Relaxed structures from a DFT study of gaseous Nb(O)H3; name: trihydridooxoniobium

They can include metastable forms and fragments. An ion may have rearranged or come apart. Learned potentials proposed many of the starting structures.

The neutral form of Nb(O)H3 (3 H, 1 Nb and 1 O atoms, singlet), relaxed in ωB97X-D3(BJ):
5
pbc="F F F"
Nb -0.02 0.076 0.001
O 0.392 -1.538 -0.012
H 0.081 0.553 -1.704
H 1.206 0.819 1.044
H -1.66 0.089 0.671

The cation of Nb(O)H3 (3 H, 1 Nb and 1 O atoms, charge +1, doublet), relaxed in ωB97X-D3(BJ):
5
pbc="F F F"
Nb 0.833 0.17 0.41
O 0.983 -1.437 0.124
H -0.859 0.467 -0.649
H -0.628 0.187 1.331
H -0.33 0.613 -1.216

The anion of Nb(O)H3 (3 H, 1 Nb and 1 O atoms, charge -1, doublet), relaxed in ωB97X-D3(BJ):
5
pbc="F F F"
Nb 0.106 -0.038 0.074
O 0.4 -1.721 -0.058
H -0.121 0.608 -1.621
H 1.291 0.972 1.168
H -1.675 0.18 0.438
